Relaxed structures from a DFT study of these cases:
- a 2-atom Mo cluster on bare Si(100), with buckled dimers (p(2×2))
- a single Mo adatom on bare Si(100), with buckled dimers (p(2×2))
- a 3-atom Mo cluster on bare Si(100), with buckled dimers (p(2×2))
- a 4-atom Mo cluster on bare Si(100), with buckled dimers (p(2×2))
- a 5-atom Mo cluster on bare Si(100), with buckled dimers (p(2×2))
- a 6-atom Mo cluster on bare Si(100), with buckled dimers (p(2×2))

They can include metastable forms and reference structures, such as a clean host or a free molecule. Learned potentials proposed many of the starting structures, and made any amorphous part.

A slab (H16Mo4Si56), relaxed in r2SCAN+rVV10 with the first 32 atoms held:
76
Lattice="10.8715 0 0 0 10.8715 0 0 0 27.7" pbc="T T F"
H 0.814 0.798 2.007
H 6.227 0.815 2
H 1.92 1.904 2.007
H 7.338 1.927 2
H 3.515 3.532 2.007
H 8.969 3.509 2
H 4.622 4.638 2.007
H 10.08 4.621 2
H 6.25 6.233 2.007
H 0.791 6.251 2
H 7.356 7.34 2.007
H 1.903 7.362 2
H 3.533 8.945 2
H 8.951 8.968 2.007
H 4.644 10.056 2
H 10.057 10.074 2.007
Si 0 0 2.928
Si 5.436 0 2.928
Si 2.718 2.718 2.928
Si 8.154 2.718 2.928
Si 0 5.436 2.928
Si 5.436 5.436 2.928
Si 2.718 8.154 2.928
Si 8.154 8.154 2.928
Si 4.077 1.359 4.287
Si 9.513 1.359 4.287
Si 1.359 4.077 4.287
Si 6.795 4.077 4.287
Si 4.077 6.795 4.287
Si 9.513 6.795 4.287
Si 1.359 9.513 4.287
Si 6.795 9.513 4.287
Si 10.865 2.705 5.625
Si 2.73 5.446 5.648
Si 8.139 5.432 5.625
Si 0.016 8.16 5.648
Si 5.4 8.188 5.646
Si 2.75 10.838 5.647
Si 8.126 0.028 5.653
Si 5.469 2.685 5.653
Si 1.373 1.339 6.92
Si 4.115 4.077 6.937
Si 6.773 6.811 6.92
Si 9.518 9.546 6.937
Si 9.4 3.966 6.979
Si 1.46 6.889 7.043
Si 6.741 1.3 7.123
Si 4.107 9.544 7.122
Si 10.846 5.41 8.038
Si 2.802 2.644 8.208
Si 8.083 8.235 8.209
Si 5.436 5.464 8.267
Si 0.032 10.869 8.267
Si 8.101 2.662 8.501
Si 2.792 8.224 8.59
Si 5.423 10.856 8.64
Si 1.485 4.006 9.524
Si 9.446 6.917 9.524
Si 9.634 1.312 9.743
Si 6.752 4.195 9.743
Si 4.271 6.788 9.824
Si 1.357 9.705 9.823
Si 3.907 1.407 9.854
Si 6.846 9.339 9.854
Mo 1.03 6.459 9.989
Mo 9.861 4.42 10.083
Si 4.824 3.349 10.832
Si 8.791 10.254 10.83
Si 0.513 2.312 11.025
Si 3.179 5.053 11.031
Si 7.753 5.945 11.025
Si 10.494 8.611 11.029
Si 2.202 0.535 11.307
Si 5.976 7.632 11.305
Mo 0.858 4.639 11.926
Mo 10.082 6.289 11.925

A slab (H16Mo4Si56), relaxed in r2SCAN+rVV10 with the first 32 atoms held:
76
Lattice="10.8715 0 0 0 10.8715 0 0 0 27.7" pbc="T T F"
H 0.814 0.798 2.007
H 6.227 0.815 2
H 1.92 1.904 2.007
H 7.338 1.927 2
H 3.515 3.532 2.007
H 8.969 3.509 2
H 4.622 4.638 2.007
H 10.08 4.621 2
H 6.25 6.233 2.007
H 0.791 6.251 2
H 7.356 7.34 2.007
H 1.903 7.362 2
H 3.533 8.945 2
H 8.951 8.968 2.007
H 4.644 10.056 2
H 10.057 10.074 2.007
Si 0 0 2.928
Si 5.436 0 2.928
Si 2.718 2.718 2.928
Si 8.154 2.718 2.928
Si 0 5.436 2.928
Si 5.436 5.436 2.928
Si 2.718 8.154 2.928
Si 8.154 8.154 2.928
Si 4.077 1.359 4.287
Si 9.513 1.359 4.287
Si 1.359 4.077 4.287
Si 6.795 4.077 4.287
Si 4.077 6.795 4.287
Si 9.513 6.795 4.287
Si 1.359 9.513 4.287
Si 6.795 9.513 4.287
Si 2.7 0.007 5.638
Si 5.439 2.724 5.639
Si 10.828 2.759 5.646
Si 8.175 5.408 5.641
Si 0.029 8.127 5.646
Si 5.413 8.146 5.638
Si 8.161 0.032 5.652
Si 2.69 5.469 5.652
Si 1.325 1.388 6.929
Si 4.077 4.105 6.93
Si 6.806 6.776 6.922
Si 9.554 9.524 6.928
Si 6.889 1.49 7.048
Si 3.947 9.412 7.004
Si 9.53 4.119 7.113
Si 1.306 6.753 7.117
Si 5.695 10.585 7.905
Si 2.645 2.816 8.233
Si 8.287 8.043 8.19
Si 0.008 0.021 8.27
Si 5.468 5.411 8.263
Si 2.65 8.084 8.544
Si 8.217 2.81 8.603
Si 10.845 5.436 8.631
Si 6.894 9.348 9.446
Si 3.965 1.46 9.523
Si 4.141 6.682 9.724
Si 9.654 1.321 9.793
Si 1.333 9.66 9.779
Mo 6.347 1.044 9.882
Si 1.265 3.84 9.877
Si 6.808 4.294 9.854
Si 9.373 6.861 9.874
Mo 4.332 9.901 9.868
Si 3.388 4.576 10.434
Si 10.289 8.789 10.915
Si 8.511 10.459 10.931
Si 5.878 7.698 10.962
Si 2.298 0.527 11.119
Si 5.141 3.145 11.1
Si 0.429 2.157 11.346
Si 7.658 6.003 11.321
Mo 6.181 10.052 11.791
Mo 4.594 0.856 11.914

A slab (H16Mo4Si56), relaxed in r2SCAN+rVV10 with the first 32 atoms held:
76
Lattice="10.8715 0 0 0 10.8715 0 0 0 27.7" pbc="T T F"
H 0.814 0.798 2.007
H 6.227 0.815 2
H 1.92 1.904 2.007
H 7.338 1.927 2
H 3.515 3.532 2.007
H 8.969 3.509 2
H 4.622 4.638 2.007
H 10.08 4.621 2
H 6.25 6.233 2.007
H 0.791 6.251 2
H 7.356 7.34 2.007
H 1.903 7.362 2
H 3.533 8.945 2
H 8.951 8.968 2.007
H 4.644 10.056 2
H 10.057 10.074 2.007
Si 0 0 2.928
Si 5.436 0 2.928
Si 2.718 2.718 2.928
Si 8.154 2.718 2.928
Si 0 5.436 2.928
Si 5.436 5.436 2.928
Si 2.718 8.154 2.928
Si 8.154 8.154 2.928
Si 4.077 1.359 4.287
Si 9.513 1.359 4.287
Si 1.359 4.077 4.287
Si 6.795 4.077 4.287
Si 4.077 6.795 4.287
Si 9.513 6.795 4.287
Si 1.359 9.513 4.287
Si 6.795 9.513 4.287
Si 0.019 2.697 5.626
Si 5.439 2.701 5.631
Si 2.72 5.451 5.647
Si 8.152 5.453 5.635
Si 8.145 10.863 5.648
Si 0.013 8.148 5.653
Si 5.388 8.197 5.654
Si 2.744 10.844 5.663
Si 4.095 4.083 6.949
Si 6.776 6.838 6.932
Si 1.355 1.316 6.97
Si 6.73 1.3 7.016
Si 9.549 4.084 6.952
Si 1.426 6.857 7.05
Si 9.495 9.484 6.981
Si 4.062 9.522 7.136
Si 8.15 2.703 8.232
Si 2.732 2.699 8.252
Si 0.042 5.463 8.329
Si 5.429 5.487 8.27
Si 8.062 8.194 8.323
Si 0.01 10.816 8.322
Si 5.437 0 8.548
Si 2.689 8.181 8.581
Si 9.479 1.323 9.614
Si 6.892 4.202 9.576
Si 9.491 6.895 9.644
Si 1.445 4.055 9.696
Si 4.027 1.47 9.784
Si 4.221 6.825 9.806
Si 1.153 9.488 9.909
Si 6.891 9.52 9.86
Mo 9.504 4.277 10.266
Si 3.428 4.828 10.725
Si 2.105 0.589 10.857
Si 0.424 2.294 10.952
Si 5.096 3.161 11.079
Si 7.343 6.17 11.173
Si 5.787 7.885 11.214
Si 8.617 10.545 11.152
Si 10.274 8.491 11.257
Mo 9.587 5.857 11.914
Mo 9.05 2.235 12.007
Mo 7.403 3.765 11.973

A slab (H16Mo4Si56, net moment 2 μB), relaxed in r2SCAN+rVV10 with the first 32 atoms held:
76
Lattice="10.8715 0 0 0 10.8715 0 0 0 27.7" pbc="T T F"
H 0.814 0.798 2.007
H 6.227 0.815 2
H 1.92 1.904 2.007
H 7.338 1.927 2
H 3.515 3.532 2.007
H 8.969 3.509 2
H 4.622 4.638 2.007
H 10.08 4.621 2
H 6.25 6.233 2.007
H 0.791 6.251 2
H 7.356 7.34 2.007
H 1.903 7.362 2
H 3.533 8.945 2
H 8.951 8.968 2.007
H 4.644 10.056 2
H 10.057 10.074 2.007
Si 0 0 2.928
Si 5.436 0 2.928
Si 2.718 2.718 2.928
Si 8.154 2.718 2.928
Si 0 5.436 2.928
Si 5.436 5.436 2.928
Si 2.718 8.154 2.928
Si 8.154 8.154 2.928
Si 4.077 1.359 4.287
Si 9.513 1.359 4.287
Si 1.359 4.077 4.287
Si 6.795 4.077 4.287
Si 4.077 6.795 4.287
Si 9.513 6.795 4.287
Si 1.359 9.513 4.287
Si 6.795 9.513 4.287
Si 0.013 2.72 5.633
Si 5.434 2.704 5.643
Si 8.128 5.463 5.621
Si 0.021 8.149 5.648
Si 8.141 10.87 5.632
Si 2.716 5.442 5.655
Si 5.402 8.186 5.663
Si 2.752 10.83 5.657
Si 1.392 1.345 6.943
Si 9.513 4.118 6.942
Si 6.739 1.293 7.015
Si 4.061 4.057 6.982
Si 6.754 6.802 6.973
Si 9.524 9.526 6.953
Si 1.425 6.855 7.058
Si 4.078 9.5 7.143
Si 8.133 2.725 8.225
Si 2.773 2.623 8.323
Si 0.024 5.466 8.331
Si 5.388 5.451 8.324
Si 8.158 8.152 8.261
Si 0.043 10.864 8.285
Si 5.439 10.87 8.547
Si 2.735 8.133 8.589
Si 9.662 1.513 9.567
Si 1.478 4.049 9.641
Si 6.758 4.046 9.618
Si 9.515 6.894 9.718
Si 6.934 9.473 9.778
Si 1.346 9.639 9.819
Si 4.079 1.44 9.874
Si 4.067 6.6 9.91
Mo 9.754 4.084 10.283
Si 6.061 7.538 10.855
Si 10.316 8.779 10.902
Si 7.759 5.843 10.972
Si 8.629 10.524 11.092
Si 2.455 0.316 11.216
Si 0.764 1.895 11.212
Si 5.121 3.167 11.156
Si 3.087 4.832 11.274
Mo 0.492 4.15 11.914
Mo 9.221 1.946 11.965
Mo 7.691 3.595 11.998

A slab (H16Mo4Si56, net moment 2 μB), relaxed in r2SCAN+rVV10 with the first 32 atoms held:
76
Lattice="10.8715 0 0 0 10.8715 0 0 0 27.7" pbc="T T F"
H 0.814 0.798 2.007
H 6.227 0.815 2
H 1.92 1.904 2.007
H 7.338 1.927 2
H 3.515 3.532 2.007
H 8.969 3.509 2
H 4.622 4.638 2.007
H 10.08 4.621 2
H 6.25 6.233 2.007
H 0.791 6.251 2
H 7.356 7.34 2.007
H 1.903 7.362 2
H 3.533 8.945 2
H 8.951 8.968 2.007
H 4.644 10.056 2
H 10.057 10.074 2.007
Si 0 0 2.928
Si 5.436 0 2.928
Si 2.718 2.718 2.928
Si 8.154 2.718 2.928
Si 0 5.436 2.928
Si 5.436 5.436 2.928
Si 2.718 8.154 2.928
Si 8.154 8.154 2.928
Si 4.077 1.359 4.287
Si 9.513 1.359 4.287
Si 1.359 4.077 4.287
Si 6.795 4.077 4.287
Si 4.077 6.795 4.287
Si 9.513 6.795 4.287
Si 1.359 9.513 4.287
Si 6.795 9.513 4.287
Si 8.136 0.008 5.639
Si 5.444 2.715 5.626
Si 10.862 2.727 5.629
Si 8.182 5.427 5.643
Si 2.699 5.465 5.649
Si 0.05 8.114 5.649
Si 5.415 8.172 5.644
Si 2.701 10.86 5.672
Si 4.083 4.094 6.928
Si 6.822 6.823 6.936
Si 9.517 9.482 6.905
Si 6.744 1.337 7.032
Si 1.299 1.354 6.991
Si 9.572 4.097 7.036
Si 1.404 6.807 7.123
Si 4.032 9.468 7.069
Si 2.698 2.751 8.237
Si 5.472 5.453 8.23
Si 8.143 2.73 8.334
Si 8.212 8.139 8.281
Si 10.837 10.78 8.309
Si 5.36 10.862 8.422
Si 0.045 5.439 8.497
Si 2.777 8.13 8.592
Si 9.208 0.937 9.703
Si 3.915 1.408 9.707
Si 6.636 4.03 9.663
Si 6.891 9.49 9.687
Si 1.538 4.081 9.786
Si 4.341 6.724 9.849
Si 9.45 6.81 9.761
Si 1.213 9.477 9.826
Mo 8.942 3.265 10.699
Si 1.972 0.612 10.818
Mo 6.77 0.942 10.865
Si 0.332 2.363 10.881
Si 3.437 4.824 11.015
Si 5.058 2.993 11.071
Si 7.822 5.647 11.055
Si 6.147 7.535 11.247
Si 10.682 8.214 11.245
Si 9.023 9.807 11.409
Mo 8.707 1.361 12.124
Mo 6.767 9.813 12.119

A slab (H16Mo4Si56), relaxed in PBEsol with the first 32 atoms held:
76
Lattice="10.8715 0 0 0 10.8715 0 0 0 27.7" pbc="T T F"
H 0.814 0.798 2.007
H 6.227 0.815 2
H 1.92 1.904 2.007
H 7.338 1.927 2
H 3.515 3.532 2.007
H 8.969 3.509 2
H 4.622 4.638 2.007
H 10.08 4.621 2
H 6.25 6.233 2.007
H 0.791 6.251 2
H 7.356 7.34 2.007
H 1.903 7.362 2
H 3.533 8.945 2
H 8.951 8.968 2.007
H 4.644 10.056 2
H 10.057 10.074 2.007
Si 0 0 2.928
Si 5.436 0 2.928
Si 2.718 2.718 2.928
Si 8.154 2.718 2.928
Si 0 5.436 2.928
Si 5.436 5.436 2.928
Si 2.718 8.154 2.928
Si 8.154 8.154 2.928
Si 4.077 1.359 4.287
Si 9.513 1.359 4.287
Si 1.359 4.077 4.287
Si 6.795 4.077 4.287
Si 4.077 6.795 4.287
Si 9.513 6.795 4.287
Si 1.359 9.513 4.287
Si 6.795 9.513 4.287
Si 8.138 0.006 5.62
Si 0.019 2.713 5.637
Si 5.418 2.719 5.644
Si 8.13 5.457 5.627
Si 0.017 8.153 5.631
Si 2.718 5.444 5.652
Si 5.41 8.18 5.659
Si 2.758 10.823 5.656
Si 1.406 1.341 6.948
Si 9.531 4.12 6.948
Si 9.53 9.538 6.927
Si 6.718 1.289 6.992
Si 4.036 4.054 7.003
Si 6.747 6.785 6.979
Si 1.422 6.867 7.027
Si 4.087 9.491 7.131
Si 8.135 2.702 8.188
Si 8.16 8.168 8.225
Si 2.746 2.63 8.349
Si 0.05 5.482 8.311
Si 0.045 10.843 8.273
Si 5.396 5.432 8.355
Si 5.422 0.008 8.528
Si 2.757 8.107 8.562
Si 9.574 1.407 9.546
Si 6.812 4.042 9.623
Si 1.427 4.059 9.657
Si 9.513 6.878 9.662
Si 6.914 9.474 9.728
Si 1.466 9.684 9.799
Si 4.101 1.475 9.865
Si 3.961 6.515 9.949
Mo 9.615 4.038 10.173
Si 6.1 7.37 10.415
Si 10.245 8.962 10.462
Si 0.694 1.914 11.046
Si 7.827 5.89 11.021
Si 8.573 10.521 11.076
Si 2.459 0.395 11.231
Si 5.117 3.192 11.158
Si 3.016 4.754 11.312
Mo 9.155 1.981 11.923
Mo 0.26 4.099 11.867
Mo 7.652 3.595 11.967

A slab (H16Mo4Si56), relaxed in rev-vdW-DF2 with the first 32 atoms held:
76
Lattice="10.8715 0 0 0 10.8715 0 0 0 27.7" pbc="T T F"
H 0.814 0.798 2.007
H 6.227 0.815 2
H 1.92 1.904 2.007
H 7.338 1.927 2
H 3.515 3.532 2.007
H 8.969 3.509 2
H 4.622 4.638 2.007
H 10.08 4.621 2
H 6.25 6.233 2.007
H 0.791 6.251 2
H 7.356 7.34 2.007
H 1.903 7.362 2
H 3.533 8.945 2
H 8.951 8.968 2.007
H 4.644 10.056 2
H 10.057 10.074 2.007
Si 0 0 2.928
Si 5.436 0 2.928
Si 2.718 2.718 2.928
Si 8.154 2.718 2.928
Si 0 5.436 2.928
Si 5.436 5.436 2.928
Si 2.718 8.154 2.928
Si 8.154 8.154 2.928
Si 4.077 1.359 4.287
Si 9.513 1.359 4.287
Si 1.359 4.077 4.287
Si 6.795 4.077 4.287
Si 4.077 6.795 4.287
Si 9.513 6.795 4.287
Si 1.359 9.513 4.287
Si 6.795 9.513 4.287
Si 8.14 0.003 5.641
Si 0.017 2.711 5.646
Si 8.124 5.466 5.628
Si 5.43 2.705 5.653
Si 2.712 5.444 5.672
Si 0.017 8.158 5.661
Si 5.404 8.185 5.676
Si 2.758 10.824 5.667
Si 9.507 4.114 6.944
Si 1.407 1.34 6.97
Si 6.732 1.292 7.033
Si 4.068 4.063 7.008
Si 6.753 6.796 7.002
Si 9.518 9.533 6.978
Si 1.423 6.87 7.081
Si 4.083 9.503 7.165
Si 8.13 2.731 8.243
Si 0.031 0.001 8.333
Si 0.007 5.465 8.333
Si 8.126 8.188 8.294
Si 2.78 2.631 8.361
Si 5.388 5.452 8.373
Si 5.441 0.001 8.585
Si 2.762 8.111 8.622
Si 9.648 1.533 9.608
Si 1.444 4.05 9.656
Si 6.783 4.056 9.667
Si 9.48 6.881 9.747
Si 6.848 9.409 9.843
Si 4.093 1.459 9.925
Si 1.425 9.666 9.866
Si 4.111 6.621 9.98
Mo 9.746 4.145 10.343
Si 10.232 8.919 10.653
Si 7.695 5.928 11.028
Si 8.53 10.571 11.106
Si 5.131 3.196 11.227
Si 2.518 0.311 11.333
Si 0.772 1.874 11.298
Si 3.066 4.857 11.324
Si 5.957 7.644 11.269
Mo 9.206 1.985 12.003
Mo 7.714 3.651 12.05
Mo 0.513 4.162 11.956

A slab (H16Mo4Si56), relaxed in PBEsol with the first 32 atoms held:
76
Lattice="10.8715 0 0 0 10.8715 0 0 0 27.7" pbc="T T F"
H 0.814 0.798 2.007
H 6.227 0.815 2
H 1.92 1.904 2.007
H 7.338 1.927 2
H 3.515 3.532 2.007
H 8.969 3.509 2
H 4.622 4.638 2.007
H 10.08 4.621 2
H 6.25 6.233 2.007
H 0.791 6.251 2
H 7.356 7.34 2.007
H 1.903 7.362 2
H 3.533 8.945 2
H 8.951 8.968 2.007
H 4.644 10.056 2
H 10.057 10.074 2.007
Si 0 0 2.928
Si 5.436 0 2.928
Si 2.718 2.718 2.928
Si 8.154 2.718 2.928
Si 0 5.436 2.928
Si 5.436 5.436 2.928
Si 2.718 8.154 2.928
Si 8.154 8.154 2.928
Si 4.077 1.359 4.287
Si 9.513 1.359 4.287
Si 1.359 4.077 4.287
Si 6.795 4.077 4.287
Si 4.077 6.795 4.287
Si 9.513 6.795 4.287
Si 1.359 9.513 4.287
Si 6.795 9.513 4.287
Si 8.125 0.036 5.641
Si 5.46 2.7 5.644
Si 10.832 2.733 5.646
Si 8.136 5.445 5.63
Si 0.01 8.154 5.641
Si 5.386 8.196 5.631
Si 2.738 10.843 5.635
Si 2.707 5.475 5.656
Si 1.359 1.34 6.906
Si 4.099 4.088 6.925
Si 6.751 6.822 6.904
Si 9.514 9.546 6.913
Si 9.354 3.989 7.022
Si 6.735 1.31 7.094
Si 1.462 6.944 7.073
Si 4.092 9.545 7.093
Si 0.366 5.038 7.792
Si 2.865 2.574 8.193
Si 8.082 8.241 8.188
Si 0.033 10.847 8.248
Si 5.43 5.461 8.255
Si 8.064 2.625 8.534
Si 2.828 8.253 8.629
Si 5.425 10.842 8.602
Si 1.508 3.917 9.45
Si 9.44 6.824 9.367
Si 9.61 1.286 9.713
Si 6.755 4.188 9.723
Mo 9.792 4.421 9.762
Mo 0.975 6.448 9.763
Si 4.32 6.823 9.822
Si 6.741 9.27 9.841
Si 1.383 9.725 9.821
Si 3.881 1.282 9.877
Si 8.88 10.004 10.322
Si 4.61 3.445 10.371
Si 0.476 2.278 10.957
Si 3.079 5.167 10.951
Si 7.744 5.924 10.986
Si 10.598 8.488 10.953
Si 2.166 0.524 11.353
Si 5.981 7.599 11.363
Mo 0.763 4.626 11.727
Mo 10.035 6.232 11.784

A slab (H16Mo4Si56), relaxed in rev-vdW-DF2 with the first 32 atoms held:
76
Lattice="10.8715 0 0 0 10.8715 0 0 0 27.7" pbc="T T F"
H 0.814 0.798 2.007
H 6.227 0.815 2
H 1.92 1.904 2.007
H 7.338 1.927 2
H 3.515 3.532 2.007
H 8.969 3.509 2
H 4.622 4.638 2.007
H 10.08 4.621 2
H 6.25 6.233 2.007
H 0.791 6.251 2
H 7.356 7.34 2.007
H 1.903 7.362 2
H 3.533 8.945 2
H 8.951 8.968 2.007
H 4.644 10.056 2
H 10.057 10.074 2.007
Si 0 0 2.928
Si 5.436 0 2.928
Si 2.718 2.718 2.928
Si 8.154 2.718 2.928
Si 0 5.436 2.928
Si 5.436 5.436 2.928
Si 2.718 8.154 2.928
Si 8.154 8.154 2.928
Si 4.077 1.359 4.287
Si 9.513 1.359 4.287
Si 1.359 4.077 4.287
Si 6.795 4.077 4.287
Si 4.077 6.795 4.287
Si 9.513 6.795 4.287
Si 1.359 9.513 4.287
Si 6.795 9.513 4.287
Si 8.126 0.037 5.658
Si 5.471 2.688 5.655
Si 10.836 2.714 5.652
Si 8.135 5.448 5.651
Si 2.725 5.469 5.658
Si 0.003 8.156 5.653
Si 5.389 8.198 5.658
Si 2.736 10.845 5.652
Si 1.366 1.348 6.937
Si 4.118 4.089 6.933
Si 6.747 6.816 6.95
Si 9.517 9.55 6.945
Si 9.368 3.983 7.042
Si 6.753 1.316 7.14
Si 1.471 6.939 7.072
Si 4.103 9.57 7.138
Si 0.342 5.075 7.87
Si 2.887 2.577 8.2
Si 8.07 8.26 8.239
Si 5.453 5.428 8.303
Si 0.044 10.842 8.292
Si 8.067 2.65 8.62
Si 2.804 8.238 8.636
Si 5.403 0.026 8.687
Si 1.484 3.854 9.481
Si 9.443 6.925 9.498
Si 9.586 1.24 9.773
Si 4.209 6.712 9.828
Si 6.65 4.122 9.858
Mo 9.803 4.483 9.86
Mo 0.955 6.452 9.874
Si 6.698 9.263 9.912
Si 1.396 9.717 9.884
Si 3.987 1.508 9.952
Si 8.822 10.012 10.532
Si 0.47 2.222 11.032
Si 3.126 4.942 10.995
Si 7.739 5.876 11.1
Si 10.598 8.54 11.144
Si 2.282 0.535 11.399
Si 4.934 3.234 11.414
Si 5.88 7.552 11.41
Mo 0.759 4.607 11.818
Mo 10.034 6.25 11.93

A slab (H16Mo5Si56), relaxed in r2SCAN+rVV10 with the first 32 atoms held:
77
Lattice="10.8715 0 0 0 10.8715 0 0 0 27.7" pbc="T T F"
H 0.814 0.798 2.007
H 6.227 0.815 2
H 1.92 1.904 2.007
H 7.338 1.927 2
H 3.515 3.532 2.007
H 8.969 3.509 2
H 4.622 4.638 2.007
H 10.08 4.621 2
H 6.25 6.233 2.007
H 0.791 6.251 2
H 7.356 7.34 2.007
H 1.903 7.362 2
H 3.533 8.945 2
H 8.951 8.968 2.007
H 4.644 10.056 2
H 10.057 10.074 2.007
Si 0 0 2.928
Si 5.436 0 2.928
Si 2.718 2.718 2.928
Si 8.154 2.718 2.928
Si 0 5.436 2.928
Si 5.436 5.436 2.928
Si 2.718 8.154 2.928
Si 8.154 8.154 2.928
Si 4.077 1.359 4.287
Si 9.513 1.359 4.287
Si 1.359 4.077 4.287
Si 6.795 4.077 4.287
Si 4.077 6.795 4.287
Si 9.513 6.795 4.287
Si 1.359 9.513 4.287
Si 6.795 9.513 4.287
Si 5.432 2.742 5.624
Si 10.86 2.745 5.646
Si 8.168 5.419 5.645
Si 2.678 5.471 5.646
Si 8.182 10.841 5.626
Si 2.71 10.868 5.647
Si 0.026 8.123 5.66
Si 5.429 8.148 5.655
Si 6.885 1.43 6.929
Si 4.051 4.111 6.929
Si 1.346 1.369 6.956
Si 6.772 6.745 6.964
Si 4.018 9.466 7.036
Si 9.518 9.464 6.979
Si 9.567 4.139 7.066
Si 1.321 6.765 7.124
Si 5.535 0.003 8.183
Si 2.658 2.804 8.249
Si 10.847 0.01 8.277
Si 5.356 5.457 8.312
Si 8.19 8.028 8.288
Si 8.221 2.737 8.39
Si 2.687 8.125 8.524
Si 10.854 5.429 8.618
Si 4.176 1.594 9.547
Si 6.904 9.49 9.555
Si 6.811 4.219 9.663
Si 9.642 1.368 9.772
Si 1.437 3.987 9.845
Si 1.315 9.632 9.764
Si 4.111 6.744 9.85
Si 9.355 6.808 9.92
Mo 4.318 9.892 10.112
Mo 6.657 1.573 10.344
Si 2.281 0.629 10.942
Si 10.285 8.776 10.94
Si 5.933 7.794 11.041
Si 8.562 10.502 11.042
Si 0.491 2.241 11.201
Si 2.933 5.19 11.25
Si 4.529 3.5 11.255
Si 7.609 5.79 11.264
Mo 4.55 0.964 11.942
Mo 6.762 3.201 11.906
Mo 6.233 10.21 11.913

A slab (H16Mo5Si56), relaxed in r2SCAN+rVV10 with the first 32 atoms held:
77
Lattice="10.8715 0 0 0 10.8715 0 0 0 27.7" pbc="T T F"
H 0.814 0.798 2.007
H 6.227 0.815 2
H 1.92 1.904 2.007
H 7.338 1.927 2
H 3.515 3.532 2.007
H 8.969 3.509 2
H 4.622 4.638 2.007
H 10.08 4.621 2
H 6.25 6.233 2.007
H 0.791 6.251 2
H 7.356 7.34 2.007
H 1.903 7.362 2
H 3.533 8.945 2
H 8.951 8.968 2.007
H 4.644 10.056 2
H 10.057 10.074 2.007
Si 0 0 2.928
Si 5.436 0 2.928
Si 2.718 2.718 2.928
Si 8.154 2.718 2.928
Si 0 5.436 2.928
Si 5.436 5.436 2.928
Si 2.718 8.154 2.928
Si 8.154 8.154 2.928
Si 4.077 1.359 4.287
Si 9.513 1.359 4.287
Si 1.359 4.077 4.287
Si 6.795 4.077 4.287
Si 4.077 6.795 4.287
Si 9.513 6.795 4.287
Si 1.359 9.513 4.287
Si 6.795 9.513 4.287
Si 0.003 2.733 5.637
Si 5.415 2.739 5.642
Si 8.16 5.442 5.633
Si 5.42 8.154 5.632
Si 8.182 10.844 5.644
Si 2.709 10.868 5.638
Si 2.683 5.469 5.663
Si 0.044 8.113 5.665
Si 1.348 1.358 6.973
Si 6.797 1.357 6.954
Si 4.04 4.105 6.978
Si 9.586 4.158 7.007
Si 6.797 6.807 6.955
Si 3.994 9.436 7.005
Si 9.557 9.479 6.979
Si 1.365 6.788 7.155
Si 8.205 2.747 8.235
Si 5.401 10.823 8.23
Si 2.67 2.756 8.321
Si 5.399 5.483 8.291
Si 8.212 8.099 8.3
Si 0.06 10.816 8.327
Si 10.853 5.442 8.576
Si 2.712 8.169 8.577
Si 4.043 1.337 9.594
Si 9.522 1.316 9.604
Si 6.81 4.128 9.576
Si 6.833 9.484 9.583
Si 4.224 6.816 9.847
Si 1.309 3.921 9.868
Si 9.42 6.847 9.876
Si 1.329 9.612 9.897
Mo 6.78 1.363 10.073
Si 3.231 4.908 10.832
Si 4.925 3.254 10.912
Si 8.772 10.223 10.969
Si 7.69 5.786 11.149
Si 2.399 0.467 11.185
Si 0.336 2.164 11.194
Si 5.983 7.786 11.162
Si 10.444 8.588 11.164
Mo 4.916 1.015 11.998
Mo 8.696 1.63 11.998
Mo 7.179 3.283 11.951
Mo 6.481 10.281 11.951

A slab (H16Mo5Si56, net moment 2 μB), relaxed in r2SCAN+rVV10 with the first 32 atoms held:
77
Lattice="10.8715 0 0 0 10.8715 0 0 0 27.7" pbc="T T F"
H 0.814 0.798 2.007
H 6.227 0.815 2
H 1.92 1.904 2.007
H 7.338 1.927 2
H 3.515 3.532 2.007
H 8.969 3.509 2
H 4.622 4.638 2.007
H 10.08 4.621 2
H 6.25 6.233 2.007
H 0.791 6.251 2
H 7.356 7.34 2.007
H 1.903 7.362 2
H 3.533 8.945 2
H 8.951 8.968 2.007
H 4.644 10.056 2
H 10.057 10.074 2.007
Si 0 0 2.928
Si 5.436 0 2.928
Si 2.718 2.718 2.928
Si 8.154 2.718 2.928
Si 0 5.436 2.928
Si 5.436 5.436 2.928
Si 2.718 8.154 2.928
Si 8.154 8.154 2.928
Si 4.077 1.359 4.287
Si 9.513 1.359 4.287
Si 1.359 4.077 4.287
Si 6.795 4.077 4.287
Si 4.077 6.795 4.287
Si 9.513 6.795 4.287
Si 1.359 9.513 4.287
Si 6.795 9.513 4.287
Si 0.011 2.723 5.64
Si 5.394 2.732 5.609
Si 8.164 10.837 5.611
Si 8.168 5.443 5.65
Si 2.669 5.485 5.663
Si 0.041 8.127 5.651
Si 5.421 8.18 5.671
Si 2.753 10.843 5.664
Si 6.583 1.154 6.882
Si 1.415 1.387 6.947
Si 4.062 4.128 6.937
Si 9.551 9.499 6.935
Si 9.567 4.107 7.029
Si 6.847 6.852 6.969
Si 4.009 9.438 7.146
Si 1.375 6.849 7.165
Si 7.971 2.595 7.934
Si 5.352 5.587 8.216
Si 0.116 10.813 8.212
Si 2.768 2.743 8.298
Si 8.239 8.182 8.33
Si 5.392 10.775 8.527
Si 0.115 5.435 8.575
Si 2.723 8.15 8.726
Si 9.62 1.317 9.444
Si 6.715 4.215 9.449
Mo 9.133 3.746 9.701
Si 4.096 1.477 9.77
Si 1.774 4.229 9.814
Si 6.931 9.466 9.798
Si 4.305 6.742 9.938
Si 1.239 9.682 9.912
Si 9.628 7.219 9.985
Mo 7.081 1.636 10.056
Si 2.145 0.768 10.92
Si 5.087 3.243 11.009
Mo 10.43 5.074 10.99
Si 8.671 10.573 11.02
Si 0.497 2.582 11.088
Si 7.878 5.991 11.156
Si 6.147 7.673 11.191
Si 3.422 4.984 11.306
Si 10.399 8.917 11.418
Mo 9.065 2.006 11.8
Mo 7.369 3.668 11.792
